Relaxed crystal structures

AgCl (P3m1), relaxed in r2SCAN:
{"group": "P3m1", "cell": {"a": 4.001, "c": 34.33}, "sites": [["Cl", "1a", 0, 0, 0], ["Cl", "1b", "1/3", "2/3", 0.0893], ["Cl", "1c", "2/3", "1/3", 0.1798], ["Cl", "1a", 0, 0, 0.2703], ["Cl", "1b", "1/3", "2/3", 0.3608], ["Cl", "1c", "2/3", "1/3", 0.4515], ["Cl", "1b", "1/3", "2/3", 0.5624], ["Cl", "1a", 0, 0, 0.6718], ["Cl", "1c", "2/3", "1/3", 0.7813], ["Cl", "1b", "1/3", "2/3", 0.8907], ["Ag", "1c", "2/3", "1/3", 0.0382], ["Ag", "1a", 0, 0, 0.1288], ["Ag", "1b", "1/3", "2/3", 0.2193], ["Ag", "1c", "2/3", "1/3", 0.3098], ["Ag", "1a", 0, 0, 0.4002], ["Ag", "1b", "1/3", "2/3", 0.4902], ["Ag", "1a", 0, 0, 0.5998], ["Ag", "1c", "2/3", "1/3", 0.7092], ["Ag", "1b", "1/3", "2/3", 0.8186], ["Ag", "1a", 0, 0, 0.928]]}

AgCl (R3m), relaxed in r2SCAN:
{"group": "R3m", "cell": {"a": 4.05, "c": 103.129}, "sites": [["Cl", "3a", 0, 0, 0], ["Cl", "3a", 0, 0, 0.6958], ["Cl", "3a", 0, 0, 0.392], ["Cl", "3a", 0, 0, 0.0882], ["Cl", "3a", 0, 0, 0.7844], ["Cl", "3a", 0, 0, 0.154], ["Cl", "3a", 0, 0, 0.8565], ["Cl", "3a", 0, 0, 0.2257], ["Cl", "3a", 0, 0, 0.9283], ["Cl", "3a", 0, 0, 0.2975], ["Ag", "3a", 0, 0, 0.3453], ["Ag", "3a", 0, 0, 0.0415], ["Ag", "3a", 0, 0, 0.7377], ["Ag", "3a", 0, 0, 0.4338], ["Ag", "3a", 0, 0, 0.1298], ["Ag", "3a", 0, 0, 0.8323], ["Ag", "3a", 0, 0, 0.2015], ["Ag", "3a", 0, 0, 0.9041], ["Ag", "3a", 0, 0, 0.2733], ["Ag", "3a", 0, 0, 0.9758]]}

AgCl (R3m), relaxed in r2SCAN:
{"group": "R3m", "cell": {"a": 3.973, "c": 102.015}, "sites": [["Cl", "3a", 0, 0, 0], ["Cl", "3a", 0, 0, 0.3636], ["Cl", "3a", 0, 0, 0.7277], ["Cl", "3a", 0, 0, 0.0919], ["Cl", "3a", 0, 0, 0.456], ["Cl", "3a", 0, 0, 0.8201], ["Cl", "3a", 0, 0, 0.1843], ["Cl", "3a", 0, 0, 0.8886], ["Cl", "3a", 0, 0, 0.5925], ["Cl", "3a", 0, 0, 0.2962], ["Ag", "3a", 0, 0, 0.68], ["Ag", "3a", 0, 0, 0.0441], ["Ag", "3a", 0, 0, 0.4082], ["Ag", "3a", 0, 0, 0.7724], ["Ag", "3a", 0, 0, 0.1365], ["Ag", "3a", 0, 0, 0.5006], ["Ag", "3a", 0, 0, 0.8645], ["Ag", "3a", 0, 0, 0.5683], ["Ag", "3a", 0, 0, 0.2721], ["Ag", "3a", 0, 0, 0.9759]]}
